Relaxed structures from a DFT study of these cases:
- an O vacancy with added 2 F near the interface of amorphous Al2O3 on amorphous InGaZnO4
- an O vacancy near the interface of amorphous Al2O3 on amorphous InGaZnO4

They can include metastable forms and reference structures, such as a clean host or a free molecule. Learned potentials proposed many of the starting structures, and made any amorphous part.

A periodic cell (Al52F2Ga20In20O157Zn20), relaxed in r2SCAN:
271
Lattice="11 0 0 0 11 0 0 0 25.6374" pbc="T T T"
Ga 8.297 3.785 0.251
O 7.597 9.661 0.321
O 0.368 10.029 0.251
In 2.59 3.972 0.439
Zn 3.567 0.584 0.702
O 5.686 7.291 0.744
Zn 7.082 0.427 0.797
Ga 5.742 5.37 1.016
In 9.474 9.185 1.04
O 5.93 3.284 1.094
O 9.129 5.285 1.06
In 3.585 7.531 1.116
In 0.044 6.223 1.19
O 1.458 7.815 1.168
O 3.891 5.4 1.273
O 3.146 2.277 1.624
O 8.995 2.66 1.578
Zn 10.897 3.035 1.569
O 3.393 9.865 1.602
O 0.422 1.115 1.732
Zn 1.512 9.74 1.861
O 0.938 4.518 2.204
O 5.86 0.397 2.378
O 9.646 7.603 2.521
O 8.829 10.701 2.466
Ga 5.817 2.236 2.559
O 6.442 5.593 2.82
Zn 8.487 5.843 2.879
Ga 10.406 0.408 3.074
O 4.298 7.732 3.127
Ga 2.853 2.097 3.414
Zn 8.864 2.943 3.491
O 0.404 9.805 3.489
In 4.292 9.932 3.505
O 1.041 6.777 3.704
O 7.157 2.198 3.845
O 4.6 2.774 3.869
Zn 4.986 4.784 3.942
Ga 1.334 4.925 3.981
Ga 10.723 8.05 3.97
In 7.394 0.002 4.133
O 2.907 0.419 4.114
O 9.352 4.621 4.234
Zn 2.856 7.184 4.299
In 6.054 7.373 4.292
O 1.67 3.059 4.389
O 6.059 9.443 4.433
O 10.112 1.544 4.491
O 3.203 5.256 4.566
O 7.935 6.967 5.022
Zn 1.609 10.265 5.028
O 2.96 8.906 5.135
Ga 5.731 2.493 5.482
O 6.155 4.315 5.517
O 8.77 10.115 5.479
Zn 0.132 2.993 5.665
O 10.657 8.178 5.775
O 6.587 0.951 5.939
O 0.844 4.948 5.895
In 8.268 5.052 5.942
O 5.066 6.882 6.124
In 2.799 4.077 6.366
In 9.776 0.588 6.491
O 4.154 2.367 6.573
In 8.67 8.293 6.61
Zn 0.277 6.573 6.73
O 0.83 10.789 6.728
In 3.871 8.329 6.941
O 9.733 2.66 7.038
Zn 2.741 0.971 7.102
O 1.5 2.56 7.176
O 4.144 10.434 7.309
Zn 5.641 5.427 7.357
O 9.401 6.338 7.386
O 1.741 7.707 7.601
In 6.344 10.863 7.664
O 7.429 4.452 7.77
O 7.031 8.854 7.809
Ga 0.807 9.319 7.878
O 3.992 4.54 8.03
O 8.428 0.44 8.14
In 8.078 2.579 8.508
Ga 4.402 2.741 8.546
O 6.067 1.903 8.647
O 10.109 9.059 8.603
In 0.238 3.063 8.797
Zn 8.53 5.53 9.012
O 4.18 8.349 9.048
O 3.312 1.197 9.115
Ga 3.863 10.247 9.216
O 5.921 6.129 9.253
O 1.942 9.784 9.336
O 10.93 1.127 9.531
O 9.43 3.827 9.645
Zn 2.244 7.616 9.576
In 6.293 8.164 9.656
O 5.676 10.415 9.819
O 1.694 3.889 10.008
In 9.339 10.936 9.99
Zn 1.626 0.531 10.112
Ga 9.983 7.899 10.11
O 8.312 7.072 10.217
Ga 4.681 5.29 10.31
O 4.534 3.423 10.375
O 0.482 6.918 10.363
Zn 6.094 1.291 10.558
O 8.05 1.517 10.581
O 3.193 6.409 10.749
Ga 2.88 2.99 11.191
O 9.757 9.364 11.28
In 1.206 5.315 11.591
O 2.18 1.38 11.707
In 9.195 2.84 11.714
O 3.378 9.347 11.827
Zn 7.525 6.257 11.949
O 5.892 8.476 11.943
O 5.436 5.917 11.996
Ga 4.22 7.499 11.962
O 5.205 1.216 12.24
O 10.966 3.654 12.246
O 8.119 4.517 12.393
Zn 5.004 10.318 12.367
O 2.84 4.223 12.528
O 10.114 1.052 12.755
Ga 0.938 1.235 13.046
Ga 9.794 8.914 13.073
O 8.297 7.728 13.195
Ga 2.288 9.099 13.323
Zn 4.358 4.888 13.413
O 0.544 8.248 13.399
O 3.268 7.329 13.502
O 0.601 5.577 13.638
Ga 5.916 2.02 13.694
O 7.77 2.158 13.762
Ga 6.685 8.41 13.755
O 1.51 10.718 13.926
O 5.869 3.828 14.022
Al 0.063 3.96 14.036
Al 7.755 4.032 14.05
O 6.241 10.162 14.059
O 0.998 2.49 14.342
Al 0.655 6.955 14.632
O 9.481 9.913 14.563
In 9.302 1.053 14.777
O 9.447 3.765 14.833
O 7.478 5.542 15.043
O 3.101 9.199 15.11
O 5.748 7.571 15.217
O 4.127 5.664 15.345
Al 3.648 7.475 15.322
O 5.317 1.419 15.38
O 10.203 7.203 15.579
O 1.974 6.747 15.738
Al 1.927 10.393 15.672
Al 6.185 10.894 15.666
Al 5.831 5.638 15.82
O 3.07 3.367 15.852
Al 9.82 8.94 16.007
Al 1.405 2.486 16.093
O 0.664 4.234 16.117
Al 2.449 5.02 16.086
Al 8.654 6.452 16.053
O 7.83 0.268 16.218
O 2.231 0.955 16.325
Al 4.591 2.717 16.427
O 8.197 8.21 16.366
O 0.436 9.622 16.404
O 10.537 1.842 16.48
Al 9.839 3.548 16.669
O 5.749 4.055 16.788
O 5.533 9.713 16.794
Al 6.516 8.177 16.93
O 8.088 2.76 17.228
O 8.948 5.109 17.196
O 3.965 7.628 17.284
O 6.662 6.342 17.37
Al 7.303 4.277 17.61
O 2.707 10.104 17.702
Al 7.904 1.105 17.777
Al 4.187 9.275 17.844
O 4.28 1.864 17.928
O 2.516 5.189 17.857
O 1.534 2.541 18.077
Al 0.963 9.529 18.122
Al 2.613 0.997 18.159
Al 2.749 6.846 18.341
O 10.309 3.48 18.538
O 1.372 7.89 18.604
O 6.494 0.474 18.654
Al 10.885 1.758 18.662
Al 1.173 4.267 18.656
O 6.757 8.451 18.714
O 10.21 9.053 18.67
O 9.322 0.781 18.778
O 0.866 0.171 18.855
O 0.136 5.69 19.017
Al 7.217 6.747 19.15
O 7.486 4.653 19.333
Al 9.465 4.999 19.278
O 8.948 6.775 19.352
Al 10.697 7.396 19.357
Al 5.095 1.423 19.46
O 4.555 9.285 19.623
Al 9.489 10.285 19.707
Al 6.392 9.901 19.806
O 3.328 0.807 19.9
O 3.512 6.698 19.933
O 1.96 4.178 20.321
O 5.952 2.709 20.429
O 5.985 6.32 20.362
O 0.455 1.898 20.473
O 7.998 10.134 20.54
Al 0.984 0.175 20.747
Al 6.128 4.525 20.717
Al 4.876 7.712 20.74
O 5.548 0.265 20.878
O 2.05 9.706 20.864
Al 2.982 5.438 21.037
Al 3.757 10.377 20.976
O 9.714 4.724 21.07
O 0.066 7.44 21.101
O 10.439 10.378 21.144
O 6.22 8.734 21.444
Al 1.367 2.965 21.476
O 4.41 4.554 21.638
Al 6.576 1.53 21.78
Al 1.671 8.146 21.809
Al 0.114 5.737 21.901
O 3.666 8.252 22.01
O 8.282 2.121 22.146
O 1.898 6.287 22.124
O 7.101 4.537 22.25
Al 7.615 9.542 22.163
Al 8.752 3.868 22.252
O 2.767 2.4 22.456
O 1.033 0.455 22.559
O 0.588 4 22.619
F 7.912 6.818 22.8
O 3.88 10.871 22.803
Al 4.194 3.318 22.881
Al 10.632 10.24 22.923
O 7.005 0.045 23.009
O 5.604 2.262 23.111
O 9.081 9.07 23.091
Al 2.507 0.847 23.313
O 0.816 8.875 23.304
O 10.213 5.918 23.447
Al 6.687 5.712 23.51
O 5.236 6.558 23.605
Al 4.236 7.954 23.642
Al 8.712 1.666 23.842
Al 9.382 7.43 23.812
Al 5.382 10.859 23.77
O 9.268 3.516 24.03
O 10.021 0.538 24.21
Al 0.023 4.236 24.256
O 5.456 9.152 24.278
O 4.136 3.509 24.64
O 2.908 8.084 24.772
O 2.172 0.722 24.991
Al 5.694 2.573 25.004
F 7.898 7.337 24.997
Al 1.119 8.466 25.041
O 7.505 1.985 25.122
O 6.839 4.809 25.068
O 1.118 5.244 25.246
O 5.21 0.81 25.269
O 0.468 2.751 25.297
O 10.364 7.774 25.291
Al 6.553 8.4 25.422
Al 0.456 0.896 25.498

A periodic cell (Al52F2Ga20In20O157Zn20), relaxed in r2SCAN:
271
Lattice="11 0 0 0 11 0 0 0 25.6374" pbc="T T T"
O 5.489 7.004 0.175
Al 6.285 8.572 0.216
O 0.275 9.908 0.197
Ga 8.29 3.733 0.257
In 2.514 3.894 0.449
Zn 3.572 0.539 0.672
Zn 7.235 0.373 0.83
Ga 5.623 5.253 1.006
O 8.884 5.333 1.03
In 9.395 9.089 1.002
O 5.862 3.268 1.146
In 3.432 7.388 1.119
O 1.32 7.721 1.149
In 10.884 6.122 1.171
O 3.774 5.301 1.358
O 3.077 2.204 1.635
O 9.047 2.661 1.598
Zn 10.951 2.88 1.635
O 3.317 9.803 1.558
O 0.363 0.955 1.702
Zn 1.436 9.697 1.824
F 6.448 8.607 1.963
O 0.854 4.471 2.186
O 5.816 0.321 2.322
O 8.693 10.677 2.349
Ga 5.719 2.15 2.543
O 9.595 7.549 2.486
O 6.315 5.637 2.765
Zn 8.358 5.837 2.894
Ga 10.283 0.321 3.04
O 4.185 7.675 3.069
Ga 2.79 2.05 3.431
O 0.309 9.745 3.449
Zn 8.8 2.905 3.502
In 4.186 9.879 3.465
O 0.994 6.724 3.702
O 7.093 2.132 3.792
O 4.537 2.72 3.872
Zn 4.926 4.763 3.925
Ga 10.672 7.987 3.939
Ga 1.266 4.88 3.976
O 2.814 0.367 4.103
In 7.255 10.946 4.114
O 9.279 4.605 4.202
In 6.003 7.428 4.178
O 1.56 3.011 4.35
Zn 2.809 7.119 4.333
O 10.041 1.483 4.438
O 3.138 5.191 4.561
O 5.857 9.473 4.6
O 7.869 6.953 4.927
Zn 1.511 10.213 5.014
O 2.876 8.864 5.108
O 8.697 10.073 5.382
Ga 5.691 2.483 5.473
O 6.124 4.297 5.462
Zn 0.102 2.954 5.684
O 10.588 8.152 5.737
O 0.796 4.927 5.905
In 8.209 5.046 5.91
O 6.605 0.981 5.951
O 5.014 6.864 6.039
In 9.693 0.551 6.422
In 2.757 4.085 6.394
In 8.597 8.265 6.541
O 4.126 2.371 6.574
Zn 0.233 6.575 6.721
O 0.752 10.772 6.708
In 3.888 8.358 6.881
O 9.698 2.617 7.003
Zn 2.713 0.975 7.106
O 1.474 2.549 7.182
Zn 5.603 5.452 7.324
O 9.329 6.338 7.341
O 4.101 10.455 7.285
O 1.699 7.721 7.582
In 6.313 10.858 7.645
O 7.379 4.438 7.737
O 6.99 8.839 7.766
Ga 0.785 9.334 7.895
O 3.982 4.549 8.017
O 8.408 0.412 8.109
In 8.06 2.564 8.471
Ga 4.399 2.749 8.545
O 6.056 1.895 8.646
O 10.091 9.069 8.625
In 0.227 3.056 8.822
Zn 8.47 5.533 8.985
O 4.167 8.358 8.994
O 3.304 1.207 9.125
O 5.918 6.143 9.226
Ga 3.843 10.255 9.198
O 1.931 9.804 9.338
Zn 2.256 7.615 9.533
O 10.931 1.138 9.585
O 9.393 3.82 9.602
In 6.28 8.177 9.645
O 5.666 10.408 9.781
In 9.348 10.903 9.942
O 1.719 3.907 9.977
Ga 9.98 7.901 10.128
Zn 1.629 0.535 10.166
O 8.308 7.075 10.206
Ga 4.703 5.309 10.324
O 0.492 6.931 10.344
O 4.55 3.444 10.361
Zn 6.102 1.269 10.552
O 8.061 1.479 10.566
O 3.215 6.447 10.739
Ga 2.896 3.013 11.177
O 9.774 9.372 11.295
In 1.256 5.36 11.564
O 2.196 1.419 11.738
In 9.179 2.821 11.694
O 3.385 9.379 11.844
O 5.902 8.507 11.935
O 5.457 5.943 11.989
Zn 7.54 6.27 11.955
Ga 4.235 7.53 11.972
O 10.959 3.697 12.129
O 5.239 1.237 12.245
O 8.157 4.53 12.392
Zn 5.003 10.343 12.407
O 2.875 4.269 12.494
O 10.166 1.136 12.821
Ga 0.993 1.292 13.121
Ga 9.819 8.917 13.089
O 8.311 7.742 13.189
Ga 2.304 9.128 13.349
Zn 4.366 4.926 13.443
O 0.576 8.259 13.411
O 3.3 7.342 13.514
O 0.623 5.584 13.633
Ga 5.944 2.056 13.7
O 7.805 2.196 13.786
Ga 6.706 8.435 13.758
Al 0.02 3.978 13.877
O 5.894 3.863 13.999
O 1.547 10.761 13.966
Al 7.784 4.068 14.057
O 6.264 10.192 14.054
O 1.058 2.643 14.349
Al 0.688 6.955 14.642
O 9.517 9.916 14.578
In 9.318 1.051 14.804
O 9.511 3.853 14.83
O 7.496 5.574 15.042
O 3.139 9.225 15.11
O 5.772 7.611 15.22
Al 3.683 7.507 15.345
O 5.338 1.454 15.385
O 4.171 5.7 15.375
O 10.234 7.209 15.587
O 2.011 6.76 15.739
Al 1.985 10.424 15.718
Al 6.2 10.924 15.665
O 3.103 3.419 15.898
Al 5.868 5.679 15.851
Al 9.864 8.949 16.034
Al 1.432 2.539 16.124
Al 8.677 6.468 16.061
O 7.847 0.271 16.22
Al 2.526 5.077 16.177
O 2.269 1.01 16.327
O 10.571 1.871 16.417
O 0.742 4.272 16.43
O 8.229 8.228 16.365
O 0.487 9.63 16.407
Al 4.614 2.737 16.461
Al 9.875 3.564 16.677
O 5.779 4.078 16.791
O 5.555 9.75 16.788
Al 6.546 8.226 16.937
O 8.11 2.756 17.19
O 8.944 5.113 17.195
O 4.016 7.671 17.334
O 6.678 6.394 17.377
Al 7.326 4.257 17.621
O 2.741 10.138 17.673
Al 7.921 1.115 17.777
O 2.643 5.254 17.95
Al 4.235 9.329 17.884
O 4.303 1.891 17.967
O 1.556 2.531 18.137
Al 1.014 9.532 18.126
Al 2.64 1.022 18.19
O 10.29 3.455 18.532
Al 1.15 4.319 18.497
Al 2.875 6.9 18.479
O 1.445 7.905 18.628
O 10.236 9.045 18.62
O 6.511 0.524 18.663
Al 10.907 1.769 18.714
O 6.807 8.515 18.713
O 9.351 0.766 18.751
O 0.893 0.173 18.856
O 0.106 5.72 18.865
Al 7.229 6.811 19.138
Al 9.467 5.002 19.233
O 7.512 4.649 19.329
Al 10.724 7.392 19.299
O 8.956 6.793 19.367
Al 5.116 1.445 19.506
O 4.603 9.429 19.62
Al 9.488 10.261 19.672
Al 6.38 9.939 19.81
O 3.345 0.824 19.953
O 3.558 6.76 20.123
O 1.84 4.258 20.33
O 5.981 2.779 20.449
O 6.049 6.338 20.369
O 0.437 1.865 20.507
O 8.002 10.149 20.534
Al 1 0.155 20.734
Al 6.219 4.571 20.741
O 2.036 9.687 20.83
O 5.639 0.34 20.931
O 9.797 4.664 20.965
O 0.136 7.405 21.03
Al 3.759 10.325 20.997
Al 2.956 5.417 21.071
O 10.444 10.359 21.108
Al 4.99 7.51 21.223
Al 1.316 2.99 21.449
O 4.397 4.53 21.64
O 6.239 8.772 21.568
Al 6.604 1.655 21.789
Al 0.121 5.71 21.809
Al 1.695 8.128 21.788
O 3.626 8.432 22.111
O 8.265 2.323 22.213
O 1.888 6.262 22.199
Al 7.62 9.646 22.176
O 7.207 4.83 22.291
Al 8.872 4.14 22.382
O 2.693 2.417 22.481
O 1.049 0.373 22.563
O 0.503 3.963 22.647
O 3.93 10.949 22.802
Al 4.146 3.31 22.881
Al 10.631 10.217 22.878
O 5.18 6.718 23.037
O 9.075 9.048 22.993
O 7.079 0.144 23.086
O 5.622 2.366 23.127
O 9.865 5.899 23.11
Al 2.505 0.83 23.311
O 0.725 8.772 23.289
Al 6.515 5.772 23.625
Al 9.443 7.465 23.684
Al 4.203 8.035 23.743
Al 8.629 1.617 23.815
Al 5.4 10.914 23.816
F 7.703 7.039 24.087
O 9.999 0.524 24.165
O 9.303 3.523 24.171
Al 0.072 3.959 24.315
O 5.304 9.252 24.505
O 4.055 3.538 24.642
O 2.813 7.948 24.787
O 2.153 0.561 24.978
Al 5.705 2.674 25.003
O 6.617 4.619 24.991
Al 1.034 8.36 25.025
O 7.515 1.981 25.182
O 0.963 5.165 25.224
O 10.246 7.637 25.238
O 5.192 0.906 25.269
O 0.583 2.601 25.339
Al 0.436 0.753 25.468
O 7.685 9.604 25.624

A periodic cell (Al52F2Ga20In20O157Zn20), relaxed in r2SCAN:
271
Lattice="11 0 0 0 11 0 0 0 25.6374" pbc="T T T"
O 7.518 9.38 0.155
O 0.289 9.928 0.228
Ga 8.317 3.701 0.343
In 2.567 3.924 0.484
Zn 6.912 0.156 0.673
Zn 3.586 0.51 0.691
O 5.71 7.192 0.822
In 9.388 9.058 0.955
Ga 5.694 5.287 1.131
O 8.974 5.28 1.12
In 10.935 6.143 1.118
In 3.546 7.479 1.129
O 1.379 7.722 1.132
O 5.906 3.249 1.192
O 3.834 5.356 1.319
O 3.132 2.192 1.642
O 9.116 2.618 1.631
O 3.335 9.79 1.603
O 0.437 0.975 1.75
Zn 0.005 2.902 1.674
Zn 1.451 9.649 1.839
O 0.937 4.495 2.164
O 5.795 0.272 2.332
O 8.769 10.572 2.39
O 9.64 7.533 2.49
Ga 5.778 2.103 2.567
O 6.393 5.52 2.913
Ga 10.332 0.289 3.041
Zn 8.457 5.806 2.971
O 4.251 7.671 3.134
Ga 2.827 2.012 3.432
Zn 8.839 2.859 3.523
O 0.373 9.726 3.485
In 4.245 9.856 3.507
O 1.044 6.716 3.721
O 7.149 2.059 3.809
O 4.583 2.665 3.896
Ga 10.713 7.975 3.944
Zn 4.975 4.674 4.014
Ga 1.324 4.87 3.965
In 7.366 10.9 4.106
O 2.885 0.349 4.157
O 1.59 2.993 4.326
O 9.351 4.53 4.271
Zn 2.847 7.106 4.338
In 6.022 7.302 4.284
O 6.02 9.366 4.437
O 10.079 1.433 4.465
O 3.188 5.167 4.582
O 7.922 6.876 4.994
Zn 1.565 10.184 5.027
O 2.934 8.84 5.154
Ga 5.692 2.394 5.511
O 8.745 10.047 5.461
Zn 0.1 2.948 5.646
O 6.164 4.199 5.553
O 10.631 8.114 5.75
O 6.558 0.859 5.926
O 0.835 4.897 5.896
In 8.268 4.972 5.973
O 5.041 6.813 6.124
In 2.769 4.041 6.398
In 9.745 0.535 6.469
O 4.117 2.318 6.591
In 8.651 8.227 6.585
Zn 0.27 6.532 6.721
O 0.802 10.742 6.726
In 3.87 8.286 6.949
O 9.694 2.623 7.006
Zn 2.718 0.916 7.098
O 1.47 2.511 7.164
O 4.128 10.389 7.317
Zn 5.634 5.38 7.375
O 9.391 6.293 7.386
O 1.724 7.672 7.607
In 6.334 10.81 7.667
O 7.416 4.43 7.808
O 7.018 8.798 7.791
Ga 0.795 9.287 7.891
O 3.98 4.502 8.038
O 8.416 0.406 8.134
In 8.071 2.548 8.511
O 6.057 1.871 8.636
Ga 4.39 2.703 8.557
O 10.095 9.034 8.606
In 0.233 3.037 8.792
Zn 8.533 5.509 9.03
O 3.305 1.161 9.117
O 4.175 8.316 9.057
Ga 3.854 10.212 9.227
O 5.907 6.107 9.261
O 1.93 9.755 9.343
O 10.93 1.105 9.527
O 9.434 3.801 9.639
Zn 2.231 7.586 9.575
In 6.293 8.137 9.655
O 5.682 10.382 9.809
O 1.684 3.879 10.003
In 9.337 10.921 9.984
Zn 1.624 0.509 10.114
Ga 9.973 7.891 10.12
O 8.302 7.061 10.222
Ga 4.675 5.275 10.328
O 4.529 3.408 10.38
O 0.469 6.905 10.365
Zn 6.097 1.261 10.547
O 8.05 1.508 10.574
O 3.185 6.397 10.759
Ga 2.873 2.992 11.192
O 9.75 9.36 11.283
In 1.194 5.31 11.59
O 2.175 1.382 11.697
In 9.188 2.839 11.72
O 3.385 9.361 11.808
O 5.429 5.92 12.003
Zn 7.522 6.274 11.965
Ga 4.218 7.503 11.958
O 5.894 8.477 11.953
O 5.209 1.217 12.228
O 10.957 3.661 12.259
O 8.124 4.533 12.389
Zn 5.006 10.32 12.377
O 2.834 4.223 12.532
O 10.114 1.048 12.741
Ga 0.934 1.25 13.033
Ga 9.797 8.942 13.084
O 8.305 7.748 13.204
Ga 2.293 9.122 13.31
Zn 4.351 4.891 13.421
O 0.548 8.28 13.398
O 3.262 7.357 13.496
O 0.584 5.61 13.627
Ga 5.93 2.036 13.669
O 7.784 2.178 13.738
Ga 6.696 8.438 13.758
O 1.533 10.745 13.912
O 5.876 3.841 14.014
Al 7.756 4.057 14.048
Al 0.068 3.989 14.053
O 6.263 10.194 14.053
O 0.981 2.495 14.336
Al 0.654 6.985 14.628
O 9.487 9.942 14.574
In 9.32 1.082 14.77
O 9.44 3.778 14.837
O 7.486 5.579 15.036
O 3.134 9.24 15.091
O 5.755 7.611 15.219
O 4.138 5.705 15.334
Al 3.656 7.514 15.311
O 5.332 1.455 15.363
O 10.212 7.242 15.592
O 1.981 6.786 15.73
Al 1.966 10.439 15.655
Al 6.206 10.938 15.656
O 3.087 3.412 15.818
Al 5.842 5.699 15.816
Al 9.839 8.982 16.03
Al 1.424 2.528 16.074
O 0.674 4.272 16.053
Al 2.457 5.057 16.07
Al 8.652 6.5 16.055
O 7.846 0.326 16.215
O 2.266 1.009 16.298
Al 4.615 2.771 16.394
O 8.204 8.26 16.371
O 0.47 9.667 16.371
O 10.546 1.872 16.491
Al 9.841 3.579 16.662
O 5.763 4.111 16.77
O 5.551 9.765 16.787
Al 6.526 8.229 16.939
O 8.958 5.151 17.194
O 8.094 2.818 17.258
O 3.971 7.672 17.279
O 6.677 6.396 17.363
Al 7.297 4.338 17.621
O 2.73 10.165 17.664
Al 7.926 1.154 17.778
O 2.523 5.219 17.842
Al 4.198 9.325 17.824
O 4.32 1.942 17.913
O 1.562 2.594 18.049
Al 2.648 1.065 18.132
Al 0.987 9.587 18.084
Al 2.747 6.881 18.323
O 10.349 3.532 18.497
Al 10.901 1.795 18.631
O 1.393 7.956 18.589
O 10.221 9.111 18.605
O 6.52 0.55 18.665
Al 1.198 4.3 18.675
O 6.724 8.502 18.726
O 0.9 0.217 18.823
O 9.335 0.816 18.787
O 0.175 5.75 18.991
Al 9.488 5.058 19.206
Al 7.228 6.804 19.155
O 7.479 4.767 19.334
O 8.972 6.841 19.292
Al 10.711 7.458 19.31
Al 5.143 1.556 19.459
O 4.526 9.383 19.601
Al 9.495 10.305 19.699
Al 6.383 9.982 19.83
O 3.337 0.929 19.88
O 3.498 6.723 19.92
O 0.477 1.935 20.428
O 1.98 4.204 20.355
O 5.991 6.432 20.394
O 5.982 2.856 20.474
O 8.019 10.049 20.539
Al 1.015 0.216 20.708
Al 4.834 7.797 20.715
Al 6.207 4.662 20.797
O 5.576 0.419 20.861
O 9.764 4.722 20.943
O 2.117 9.769 20.878
Al 3.799 10.53 20.927
Al 2.983 5.491 21.072
O 0.058 7.52 21.062
O 10.483 10.412 21.109
Al 1.343 2.979 21.485
O 6.036 8.943 21.461
Al 6.637 1.649 21.813
O 4.44 4.697 21.774
Al 0.052 5.773 21.799
Al 1.667 8.181 21.79
O 3.599 8.106 22.035
O 1.797 6.261 22.118
O 8.305 2.329 22.248
Al 7.627 9.444 22.169
O 7.242 4.818 22.321
Al 8.938 4.139 22.397
F 7.905 7.519 22.383
O 1.048 0.537 22.521
O 2.748 2.478 22.515
O 0.421 3.931 22.621
O 3.895 10.938 22.748
Al 4.194 3.375 22.931
Al 10.665 10.331 22.909
O 7.029 0.083 22.98
O 5.636 2.362 23.135
O 9.853 5.905 23.148
O 9.169 9.291 23.168
Al 2.514 0.871 23.316
O 0.834 8.909 23.281
Al 9.381 7.546 23.577
Al 6.74 5.74 23.714
Al 4.179 8.059 23.657
Al 5.397 10.93 23.726
O 5.489 6.891 23.846
Al 8.723 1.714 23.883
O 10.086 0.632 24.225
O 9.335 3.531 24.224
Al 0.116 3.963 24.329
O 5.295 9.282 24.361
O 4.118 3.536 24.688
F 7.831 6.99 24.661
O 2.857 7.99 24.779
O 2.182 0.549 24.974
Al 5.751 2.67 25.041
Al 1.064 8.398 25.01
O 6.715 4.611 25.088
O 5.214 0.869 25.247
O 7.524 1.955 25.19
O 1.029 5.181 25.188
O 10.303 7.664 25.152
Al 6.39 8.146 25.196
O 0.661 2.63 25.375
Al 0.481 0.78 25.523
